Relaxed structures from a DFT study of these cases:
- Ti in place of one Ru atom in the top plane of the Ru(10-10) surface
- Ti in place of one Ru atom 0.7 Å below the Ru(10-10) surface
- Ti in place of one Ru atom 3.0 Å below the Ru(10-10) surface
- Ti in place of one Ru atom 4.6 Å below the Ru(10-10) surface

They can include metastable forms, forms that only their symmetry keeps from distorting, and reference structures, such as a clean host or a free molecule. Many lattices were held, and may come from another functional. Learned potentials proposed many of the starting structures, and made any amorphous part.

A slab (59 Ru and 1 Ti atoms), relaxed in rev-vdW-DF2 with the first 18 atoms held:
60
Lattice="8.127 0 0 0 8.5463 0 0 0 23.7" pbc="T T F"
Ru 1.355 1.068 5.5
Ru 4.064 1.068 5.5
Ru 6.772 1.068 5.5
Ru 1.355 5.341 5.5
Ru 4.064 5.341 5.5
Ru 6.772 5.341 5.5
Ru 0 3.205 6.282
Ru 2.709 3.205 6.282
Ru 5.418 3.205 6.282
Ru 0 7.478 6.282
Ru 2.709 7.478 6.282
Ru 5.418 7.478 6.282
Ru 0 1.068 7.846
Ru 2.709 1.068 7.846
Ru 5.418 1.068 7.846
Ru 0 5.341 7.846
Ru 2.709 5.341 7.846
Ru 5.418 5.341 7.846
Ru 1.354 3.205 8.599
Ru 4.063 3.205 8.596
Ru 6.773 3.205 8.596
Ru 1.354 7.478 8.605
Ru 4.065 7.478 8.593
Ru 6.771 7.478 8.593
Ru 1.355 1.068 10.18
Ru 4.064 1.069 10.177
Ru 6.772 1.069 10.177
Ru 1.355 5.341 10.18
Ru 4.064 5.341 10.177
Ru 6.772 5.34 10.178
Ru 0.003 7.478 10.943
Ru 2.707 7.478 10.943
Ru 2.711 3.205 10.952
Ru 5.418 3.205 10.952
Ru 8.125 3.205 10.952
Ru 5.418 7.478 10.962
Ru 2.713 1.065 12.537
Ru 8.124 1.065 12.537
Ru 2.713 5.345 12.537
Ru 8.124 5.345 12.537
Ru 5.419 1.066 12.554
Ru 5.418 5.343 12.553
Ru 1.355 3.205 13.295
Ru 4.067 3.205 13.309
Ru 6.77 3.205 13.31
Ru 1.355 7.478 13.306
Ru 4.083 7.478 13.294
Ru 6.754 7.478 13.294
Ru 1.356 1.081 14.855
Ru 4.08 1.054 14.858
Ru 6.758 1.054 14.858
Ru 1.355 5.329 14.855
Ru 4.08 5.355 14.858
Ru 6.758 5.356 14.858
Ru 0.011 3.205 15.546
Ru 2.699 3.205 15.546
Ru 5.419 3.205 15.533
Ru 0.069 7.478 15.547
Ru 2.64 7.478 15.547
Ti 5.418 7.477 15.64

A slab (59 Ru and 1 Ti atoms), relaxed in rev-vdW-DF2 with the first 18 atoms held:
60
Lattice="8.127 0 0 0 8.5463 0 0 0 23.7" pbc="T T F"
Ru 1.355 1.068 5.5
Ru 4.064 1.068 5.5
Ru 6.772 1.068 5.5
Ru 1.355 5.341 5.5
Ru 4.064 5.341 5.5
Ru 6.772 5.341 5.5
Ru 0 3.205 6.282
Ru 2.709 3.205 6.282
Ru 5.418 3.205 6.282
Ru 0 7.478 6.282
Ru 2.709 7.478 6.282
Ru 5.418 7.478 6.282
Ru 0 1.068 7.846
Ru 2.709 1.068 7.846
Ru 5.418 1.068 7.846
Ru 0 5.341 7.846
Ru 2.709 5.341 7.846
Ru 5.418 5.341 7.846
Ru 1.355 3.205 8.599
Ru 4.064 3.206 8.596
Ru 6.771 3.206 8.596
Ru 1.355 7.478 8.599
Ru 4.064 7.477 8.596
Ru 6.771 7.477 8.596
Ru 1.355 1.069 10.181
Ru 4.063 1.069 10.176
Ru 6.774 1.069 10.176
Ru 1.355 5.342 10.182
Ru 4.063 5.342 10.18
Ru 6.773 5.342 10.18
Ru 0.003 3.205 10.952
Ru 2.707 3.204 10.952
Ru 5.418 3.206 10.951
Ru 0.003 7.479 10.952
Ru 2.707 7.479 10.952
Ru 5.418 7.478 10.951
Ru 2.721 1.069 12.528
Ru 5.419 1.069 12.538
Ru 8.117 1.069 12.527
Ru 2.717 5.342 12.541
Ru 5.419 5.342 12.535
Ru 8.121 5.342 12.541
Ru 1.355 3.193 13.325
Ru 4.055 3.203 13.314
Ru 6.783 3.203 13.313
Ru 1.355 7.491 13.325
Ru 4.055 7.481 13.314
Ru 6.783 7.482 13.313
Ru 1.355 5.342 14.84
Ru 4.081 5.342 14.848
Ru 6.76 5.342 14.848
Ti 1.356 1.069 14.898
Ru 4.057 1.069 14.868
Ru 6.781 1.069 14.867
Ru 5.419 3.188 15.555
Ru 2.736 3.253 15.567
Ru 8.102 3.252 15.567
Ru 2.736 7.432 15.567
Ru 8.102 7.433 15.567
Ru 5.418 7.496 15.555

A slab (59 Ru and 1 Ti atoms), relaxed in rev-vdW-DF2 with the first 18 atoms held:
60
Lattice="8.127 0 0 0 8.5463 0 0 0 23.7" pbc="T T F"
Ru 1.355 1.068 5.5
Ru 4.064 1.068 5.5
Ru 6.772 1.068 5.5
Ru 1.355 5.341 5.5
Ru 4.064 5.341 5.5
Ru 6.772 5.341 5.5
Ru 0 3.205 6.282
Ru 2.709 3.205 6.282
Ru 5.418 3.205 6.282
Ru 0 7.478 6.282
Ru 2.709 7.478 6.282
Ru 5.418 7.478 6.282
Ru 0 1.068 7.846
Ru 2.709 1.068 7.846
Ru 5.418 1.068 7.846
Ru 0 5.341 7.846
Ru 2.709 5.341 7.846
Ru 5.418 5.341 7.846
Ru 1.355 3.202 8.595
Ru 4.063 3.205 8.597
Ru 6.772 3.202 8.595
Ru 1.355 7.481 8.595
Ru 4.064 7.478 8.596
Ru 6.772 7.481 8.595
Ru 1.366 1.068 10.179
Ru 4.064 1.068 10.178
Ru 6.762 1.068 10.179
Ru 1.367 5.342 10.179
Ru 4.064 5.341 10.178
Ru 6.761 5.342 10.179
Ru 0.001 3.221 10.947
Ru 0 7.462 10.947
Ru 2.703 3.202 10.96
Ru 5.425 3.203 10.96
Ru 2.703 7.481 10.96
Ru 5.424 7.48 10.96
Ru 2.721 1.068 12.535
Ru 5.408 1.068 12.535
Ru 0.001 5.342 12.541
Ru 2.711 5.341 12.528
Ru 5.418 5.341 12.528
Ti 0.001 1.068 12.557
Ru 1.351 3.216 13.313
Ru 4.065 3.201 13.315
Ru 6.778 3.216 13.313
Ru 1.351 7.467 13.314
Ru 4.064 7.482 13.315
Ru 6.778 7.467 13.313
Ru 1.342 1.069 14.877
Ru 4.065 1.068 14.857
Ru 6.788 1.068 14.877
Ru 1.359 5.342 14.859
Ru 4.065 5.342 14.858
Ru 6.771 5.342 14.859
Ru 0.001 3.221 15.544
Ru 0.001 7.462 15.544
Ru 2.716 3.206 15.559
Ru 5.413 3.206 15.559
Ru 2.716 7.477 15.559
Ru 5.413 7.477 15.559

A slab (59 Ru and 1 Ti atoms), relaxed in rev-vdW-DF2 with the first 18 atoms held:
60
Lattice="8.127 0 0 0 8.5463 0 0 0 23.7" pbc="T T F"
Ru 1.355 1.068 5.5
Ru 4.064 1.068 5.5
Ru 6.772 1.068 5.5
Ru 1.355 5.341 5.5
Ru 4.064 5.341 5.5
Ru 6.772 5.341 5.5
Ru 0 3.205 6.282
Ru 2.709 3.205 6.282
Ru 5.418 3.205 6.282
Ru 0 7.478 6.282
Ru 2.709 7.478 6.282
Ru 5.418 7.478 6.282
Ru 0 1.068 7.846
Ru 2.709 1.068 7.846
Ru 5.418 1.068 7.846
Ru 0 5.341 7.846
Ru 2.709 5.341 7.846
Ru 5.418 5.341 7.846
Ru 1.349 3.205 8.586
Ru 4.063 3.205 8.601
Ru 6.778 3.205 8.586
Ru 1.344 7.478 8.581
Ru 4.063 7.478 8.602
Ru 6.783 7.478 8.581
Ru 1.356 1.084 10.174
Ru 4.064 1.068 10.184
Ru 6.771 1.084 10.174
Ru 1.356 5.325 10.174
Ru 4.063 5.342 10.184
Ru 6.771 5.325 10.174
Ru 0 3.205 10.96
Ru 2.71 3.205 10.973
Ru 5.417 3.205 10.973
Ti 0 7.478 10.955
Ru 2.719 7.478 10.96
Ru 5.408 7.478 10.96
Ru 2.699 1.065 12.539
Ru 5.428 1.065 12.539
Ru 2.699 5.345 12.539
Ru 5.428 5.345 12.539
Ru 0 1.082 12.557
Ru 0 5.328 12.557
Ru 1.369 3.205 13.317
Ru 4.064 3.205 13.313
Ru 6.758 3.205 13.317
Ru 1.355 7.478 13.329
Ru 4.063 7.478 13.314
Ru 6.772 7.478 13.329
Ru 1.357 1.069 14.87
Ru 4.064 1.07 14.868
Ru 6.771 1.069 14.87
Ru 1.357 5.341 14.87
Ru 4.064 5.339 14.868
Ru 6.771 5.34 14.87
Ru 0 3.205 15.554
Ru 2.71 3.205 15.559
Ru 5.417 3.205 15.559
Ru 0 7.478 15.565
Ru 2.716 7.478 15.558
Ru 5.411 7.478 15.558
